Relaxed surfaces of SiC (P63mc)

Miller indices refer to the conventional cell with roughly a = 3.1 Å, c = 15.0 Å. A slab's termination, or an adsorbate's site, needn't be the most stable one. Unless it was free, the lattice is the bulk crystal's, which may come from another functional.

A (11-20) slab (42 C and 42 Si atoms), relaxed in r2SCAN+rVV10:
84
Lattice="5.2853 0 0 0 14.9638 0 0 0 22.8745" pbc="T T F"
C 1.75 4.343 6.789
C 3.539 6.818 6.774
C 3.535 11.825 6.789
C 1.747 14.3 6.774
C 5.281 1.811 6.854
C 0.004 9.293 6.854
Si 0.162 0.08 7.041
Si 1.57 2.604 7.017
Si 3.336 5.087 7.03
Si 5.123 7.562 7.041
Si 3.715 10.085 7.017
Si 1.949 12.569 7.03
C 2.623 1.853 8.334
Si 4.374 2.47 8.315
C 4.403 4.336 8.333
Si 0.872 4.972 8.292
C 0.913 6.835 8.344
Si 2.671 7.466 8.282
C 2.662 9.335 8.334
Si 0.911 9.952 8.315
C 0.882 11.817 8.333
Si 4.414 12.454 8.292
C 4.372 14.317 8.344
Si 2.614 14.948 8.282
C 5.246 1.871 9.896
Si 1.729 2.49 9.904
C 1.738 4.364 9.885
Si 3.51 4.982 9.903
C 3.53 6.856 9.884
Si 0.018 7.474 9.905
C 0.039 9.353 9.896
Si 3.557 9.972 9.904
C 3.547 11.846 9.885
Si 1.776 12.464 9.903
C 1.755 14.338 9.884
Si 5.267 14.956 9.905
C 2.616 1.868 11.437
Si 4.383 2.482 11.437
C 4.394 4.357 11.437
Si 0.88 4.974 11.437
C 0.899 6.846 11.437
Si 2.668 7.469 11.437
C 2.67 9.35 11.437
Si 0.902 9.964 11.437
C 0.892 11.839 11.437
Si 4.406 12.455 11.437
C 4.387 14.328 11.437
Si 2.618 14.951 11.437
C 5.246 1.871 12.979
Si 1.729 2.49 12.97
C 1.738 4.364 12.99
Si 3.51 4.982 12.972
C 3.53 6.856 12.991
Si 0.018 7.474 12.969
C 0.039 9.353 12.979
Si 3.557 9.972 12.97
C 3.547 11.846 12.99
Si 1.776 12.464 12.972
C 1.755 14.338 12.991
Si 5.267 14.956 12.969
C 2.623 1.853 14.54
C 4.403 4.336 14.541
C 0.913 6.835 14.531
C 2.662 9.335 14.54
C 0.882 11.817 14.541
C 4.372 14.317 14.531
Si 4.374 2.47 14.56
Si 0.872 4.972 14.582
Si 2.671 7.466 14.593
Si 0.911 9.952 14.56
Si 4.414 12.454 14.582
Si 2.614 14.948 14.593
Si 0.162 0.08 15.834
Si 3.336 5.087 15.844
Si 5.123 7.562 15.834
Si 1.949 12.569 15.844
Si 1.57 2.604 15.857
Si 3.715 10.085 15.857
C 5.281 1.811 16.02
C 0.004 9.293 16.02
C 1.75 4.343 16.086
C 3.539 6.818 16.101
C 3.535 11.825 16.086
C 1.747 14.3 16.101

A (21-30) slab (66 C and 66 Si atoms), relaxed in r2SCAN+rVV10:
132
Lattice="8.0735 0 0 0 14.9638 0 0 0 24.7072" pbc="T T F"
C 0.015 1.809 6.842
Si 0.136 0.094 7
C 1.748 4.381 7.1
C 1.707 14.247 7.092
Si 1.51 2.658 7.287
Si 1.894 12.528 7.344
C 3.514 6.847 7.47
C 3.497 11.797 7.459
Si 3.249 5.107 7.656
Si 3.663 10.055 7.731
C 5.194 1.821 7.869
C 5.249 9.296 7.884
Si 5.208 0.109 7.982
Si 6.846 2.598 7.974
Si 5.026 7.549 8.048
C 6.853 14.237 7.97
C 6.89 4.396 8.097
Si 0.47 5.103 8.254
C 0.518 11.658 8.264
Si 6.969 12.473 8.338
C 0.604 6.947 8.519
Si 0.621 9.808 8.616
Si 2.296 14.957 8.704
C 2.301 1.861 8.759
Si 2.328 7.453 8.755
C 2.365 9.327 8.815
Si 4.024 2.494 9.092
C 4.051 4.354 9.139
Si 4.046 12.449 9.099
C 4.004 14.305 9.128
Si 5.809 4.963 9.415
C 5.816 6.841 9.54
Si 5.813 9.928 9.511
C 5.771 11.816 9.508
Si 7.485 0.039 9.831
C 7.464 1.882 9.776
Si 7.547 7.455 9.842
C 7.519 9.333 9.918
Si 1.11 2.536 10.11
C 1.135 4.407 10.116
C 1.137 14.315 10.093
Si 1.175 12.454 10.213
Si 2.861 4.993 10.485
C 2.909 6.868 10.52
C 2.903 11.835 10.487
Si 2.924 9.961 10.554
Si 4.58 0.009 10.82
C 4.577 1.876 10.807
Si 4.638 7.467 10.878
C 4.658 9.354 10.883
Si 6.319 2.497 11.123
C 6.32 14.332 11.137
C 6.331 4.365 11.165
Si 6.342 12.467 11.212
Si 8.069 4.985 11.468
C 0.005 11.837 11.515
C 0.016 6.856 11.558
Si 0.028 9.964 11.582
C 1.703 1.876 11.785
Si 1.7 14.957 11.808
Si 1.754 7.471 11.859
C 1.763 9.353 11.881
Si 3.438 2.488 12.143
C 3.432 14.33 12.148
C 3.459 4.363 12.176
Si 3.45 12.458 12.203
Si 5.2 4.976 12.504
C 5.191 11.845 12.532
C 5.218 6.848 12.56
Si 5.212 9.97 12.564
C 6.887 1.871 12.826
Si 6.896 14.953 12.848
Si 6.951 7.475 12.899
C 6.947 9.358 12.922
Si 0.549 2.482 13.125
C 0.561 14.337 13.149
C 0.572 4.355 13.192
Si 0.582 12.467 13.239
Si 2.308 4.985 13.496
C 2.319 11.847 13.542
C 2.33 6.85 13.57
Si 2.331 9.979 13.584
C 3.992 1.872 13.825
Si 4.012 14.948 13.829
Si 4.07 7.491 13.887
C 4.073 9.358 13.9
Si 5.726 2.479 14.153
C 5.747 4.353 14.22
Si 5.789 12.475 14.222
C 5.742 14.35 14.187
Si 7.475 4.972 14.494
C 7.513 6.833 14.614
Si 7.54 10.018 14.598
C 7.516 11.888 14.591
C 1.131 1.851 14.789
Si 1.165 7.521 14.877
C 1.186 9.364 14.931
Si 1.103 14.937 14.865
Si 2.838 2.446 15.196
C 2.879 4.334 15.199
C 2.834 14.323 15.167
Si 2.841 12.445 15.293
Si 4.604 4.967 15.608
C 4.646 6.823 15.579
Si 4.626 9.976 15.616
C 4.599 11.836 15.569
C 6.285 1.846 15.892
C 6.349 9.343 15.948
Si 6.355 7.475 16.003
Si 6.322 14.935 15.952
Si 8.029 2.326 16.091
C 8.046 14.429 16.188
C 0.059 4.176 16.444
Si 1.682 4.991 16.369
Si 0.107 12.584 16.453
C 1.76 11.877 16.61
Si 3.624 0.067 16.66
C 1.797 6.755 16.737
Si 3.442 7.591 16.725
Si 1.805 10.08 16.734
C 3.401 1.814 16.823
C 3.456 9.303 16.838
Si 4.987 2.574 16.976
Si 5.401 12.589 17.051
C 5.153 4.315 17.248
C 5.136 14.329 17.237
Si 6.756 5.046 17.363
Si 7.14 10.14 17.42
C 6.943 6.765 17.615
C 6.902 11.863 17.607
Si 0.441 7.576 17.707
C 0.562 9.291 17.865

A (10-10) slab (24 C and 24 Si atoms), relaxed in r2SCAN+rVV10:
48
Lattice="3.0515 0 0 0 14.9638 0 0 0 24.2907" pbc="T T F"
Si 0 0.1 6.916
C 0 1.812 6.865
Si 1.526 2.59 7.511
C 1.526 14.215 7.525
C 1.526 4.395 7.721
Si 1.526 12.4 7.82
Si 0 5.114 8.395
C 0 11.664 8.484
C 0 6.963 8.711
Si 0 9.754 8.747
Si 1.526 0.044 9.395
C 1.526 1.903 9.377
Si 1.526 7.471 9.541
C 1.526 9.333 9.64
Si 0 2.555 10.238
C 0 14.312 10.235
C 0 4.429 10.323
Si 0 12.442 10.371
Si 1.526 5.018 11.213
C 1.526 11.844 11.26
C 1.526 6.878 11.365
Si 1.526 9.981 11.394
C 0 1.892 12.02
Si 0 0.007 12.053
Si 0 7.489 12.238
C 0 9.374 12.27
Si 1.526 2.499 12.897
C 1.526 14.36 12.926
C 1.526 4.362 13.031
Si 1.526 12.5 13.078
Si 0 4.96 13.919
C 0 11.911 13.968
C 0 6.83 14.055
Si 0 10.037 14.053
C 1.526 1.851 14.651
Si 1.526 14.953 14.75
Si 1.526 7.526 14.895
C 1.526 9.385 14.914
Si 0 2.272 15.543
C 0 14.445 15.58
C 0 4.182 15.807
Si 0 12.596 15.896
Si 1.526 4.918 16.471
C 1.526 11.877 16.569
C 1.526 6.733 16.766
Si 1.526 10.072 16.78
Si 0 7.582 17.375
C 0 9.293 17.426

A (10-10) slab (48 C and 48 Si atoms), relaxed in r2SCAN+rVV10:
96
Lattice="6.103 0 0 0 14.9638 0 0 0 23.4098" pbc="T T F"
C 0.034 6.781 6.767
C 3.026 6.778 6.774
Si 5.745 5.09 6.948
C 3.832 11.743 6.932
C 5.337 11.739 6.933
Si 3.419 5.089 6.964
Si 3.153 10.089 7.033
Si 6.015 10.086 7.028
Si 4.584 7.366 7.538
Si 1.53 7.426 7.558
C 1.532 9.389 7.564
C 4.584 9.176 7.654
C 1.536 1.828 7.759
C 4.584 1.845 7.758
Si 1.535 0.115 7.922
Si 4.584 0.132 7.902
Si 0.013 2.459 8.511
Si 3.056 2.46 8.52
Si 3.142 12.434 8.518
Si 6.03 12.434 8.516
C 0.002 14.296 8.531
C 3.066 14.297 8.538
C 0.031 4.313 8.568
C 3.041 4.315 8.594
C 1.533 11.847 9.339
Si 1.525 4.996 9.434
C 4.587 6.834 9.431
C 1.531 6.873 9.412
Si 1.533 9.98 9.421
Si 4.598 4.972 9.488
Si 4.586 9.98 9.462
C 4.587 11.856 9.552
Si 0.006 7.467 10.31
Si 3.062 7.472 10.3
C 0.016 9.351 10.321
C 3.051 9.351 10.312
Si 0.006 0.017 10.37
Si 3.062 0.02 10.378
C 0.007 1.878 10.353
C 3.06 1.881 10.364
Si 1.528 2.495 11.232
Si 4.591 2.48 11.242
C 1.517 4.374 11.218
C 4.603 4.352 11.246
Si 1.538 12.463 11.178
C 1.531 14.331 11.225
C 4.588 14.339 11.246
Si 4.58 12.467 11.271
Si 3.054 4.985 12.076
C 0.009 6.849 12.118
C 3.058 6.857 12.099
Si 0.014 9.97 12.113
Si 3.053 9.967 12.104
C 3.041 11.838 12.112
C 0.025 11.852 12.117
Si 0.014 4.981 12.167
C 1.526 1.87 13.024
C 4.592 1.869 13.034
Si 1.535 7.5 12.972
Si 4.583 7.501 12.968
C 1.534 9.36 12.993
C 4.584 9.363 12.981
Si 1.528 14.95 13.032
Si 4.589 14.955 13.044
C 3.057 4.373 13.796
Si 0.009 2.498 13.923
Si 3.057 2.497 13.888
Si 3.049 12.449 13.888
Si 0.02 12.483 13.886
C 3.056 14.304 13.888
C 0.009 4.365 14.005
C 0.01 14.367 13.951
Si 1.614 4.952 14.831
Si 4.505 4.951 14.826
C 1.538 6.814 14.812
C 4.581 6.813 14.808
Si 1.536 9.94 14.835
Si 4.584 9.941 14.827
C 1.556 11.795 14.782
C 4.566 11.796 14.756
Si 0.007 7.599 15.429
Si 3.06 7.61 15.436
C 0.006 9.312 15.581
C 3.062 9.321 15.591
C 3.057 1.672 15.694
Si 3.055 14.803 15.727
C 0.007 1.933 15.784
Si 0.007 14.959 15.862
Si 1.637 2.605 16.315
Si 4.48 2.603 16.316
C 2.31 4.26 16.415
C 3.809 4.258 16.412
Si 1.155 12.558 16.41
Si 4.957 12.556 16.393
C 4.572 14.253 16.547
C 1.54 14.256 16.555

A (11-20) slab (66 C and 66 Si atoms), relaxed in r2SCAN+rVV10 with the first 60 atoms held:
132
Lattice="5.2853 0 0 0 14.9638 0 0 0 28.9775" pbc="T T F"
Si 2.643 0 11.437
C 2.643 1.875 11.437
Si 4.404 2.493 11.437
C 4.404 4.365 11.437
Si 0.881 4.985 11.437
C 0.881 6.857 11.437
Si 2.643 7.481 11.437
C 2.643 9.357 11.437
Si 0.881 9.975 11.437
C 0.881 11.847 11.437
Si 4.404 12.467 11.437
C 4.404 14.339 11.437
Si 0 0 12.963
C 0 1.875 12.963
Si 1.762 2.493 12.963
C 1.762 4.365 12.963
Si 3.524 4.985 12.963
C 3.524 6.857 12.963
Si 0 7.481 12.963
C 0 9.357 12.963
Si 3.524 9.975 12.963
C 3.524 11.847 12.963
Si 1.762 12.467 12.963
C 1.762 14.339 12.963
Si 2.643 0 14.489
C 2.643 1.875 14.489
Si 4.404 2.493 14.489
C 4.404 4.365 14.489
Si 0.881 4.985 14.489
C 0.881 6.857 14.489
Si 2.643 7.481 14.489
C 2.643 9.357 14.489
Si 0.881 9.975 14.489
C 0.881 11.847 14.489
Si 4.404 12.467 14.489
C 4.404 14.339 14.489
Si 0 0 16.014
C 0 1.875 16.014
Si 1.762 2.493 16.014
C 1.762 4.365 16.014
Si 3.524 4.985 16.014
C 3.524 6.857 16.014
Si 0 7.481 16.014
C 0 9.357 16.014
Si 3.524 9.975 16.014
C 3.524 11.847 16.014
Si 1.762 12.467 16.014
C 1.762 14.339 16.014
Si 2.643 0 17.54
C 2.643 1.875 17.54
Si 4.404 2.493 17.54
C 4.404 4.365 17.54
Si 0.881 4.985 17.54
C 0.881 6.857 17.54
Si 2.643 7.481 17.54
C 2.643 9.357 17.54
Si 0.881 9.975 17.54
C 0.881 11.847 17.54
Si 4.404 12.467 17.54
C 4.404 14.339 17.54
C 1.753 4.351 6.791
C 3.533 6.827 6.776
C 3.532 11.833 6.791
C 1.752 14.309 6.776
C 0.004 1.819 6.856
C 5.281 9.301 6.856
Si 0.168 0.088 7.042
Si 1.578 2.611 7.019
Si 3.339 5.096 7.032
Si 5.117 7.57 7.042
Si 3.707 10.093 7.019
Si 1.947 12.578 7.032
C 2.634 1.861 8.333
Si 4.384 2.479 8.316
C 4.407 4.344 8.333
Si 0.875 4.979 8.294
C 0.906 6.843 8.344
Si 2.663 7.473 8.283
C 2.651 9.343 8.333
Si 0.901 9.961 8.316
C 0.878 11.826 8.333
Si 4.411 12.461 8.294
C 4.379 14.325 8.344
Si 2.623 14.955 8.283
Si 5.28 0.001 9.903
C 5.262 1.88 9.896
Si 1.746 2.497 9.905
C 1.744 4.372 9.888
Si 3.514 4.99 9.904
C 3.518 6.866 9.887
Si 0.005 7.483 9.903
C 0.024 9.362 9.896
Si 3.54 9.979 9.905
C 3.541 11.854 9.888
Si 1.771 12.472 9.904
C 1.767 14.348 9.887
Si 5.28 0.001 19.074
C 5.262 1.88 19.081
Si 1.746 2.497 19.072
C 1.744 4.372 19.09
Si 3.514 4.99 19.074
C 3.518 6.866 19.091
Si 0.005 7.483 19.074
C 0.024 9.362 19.081
Si 3.54 9.979 19.072
C 3.541 11.854 19.09
Si 1.771 12.472 19.074
C 1.767 14.348 19.091
C 2.634 1.861 20.644
C 4.407 4.344 20.644
C 0.906 6.843 20.633
C 2.651 9.343 20.644
C 0.878 11.826 20.644
C 4.379 14.325 20.633
Si 4.384 2.479 20.662
Si 0.875 4.979 20.684
Si 2.663 7.473 20.695
Si 0.901 9.961 20.662
Si 4.411 12.461 20.684
Si 2.623 14.955 20.695
Si 0.168 0.088 21.936
Si 3.339 5.096 21.945
Si 5.117 7.57 21.936
Si 1.947 12.578 21.945
Si 1.578 2.611 21.958
Si 3.707 10.093 21.958
C 0.004 1.819 22.122
C 5.281 9.301 22.122
C 1.753 4.351 22.186
C 3.533 6.827 22.202
C 3.532 11.833 22.186
C 1.752 14.309 22.202
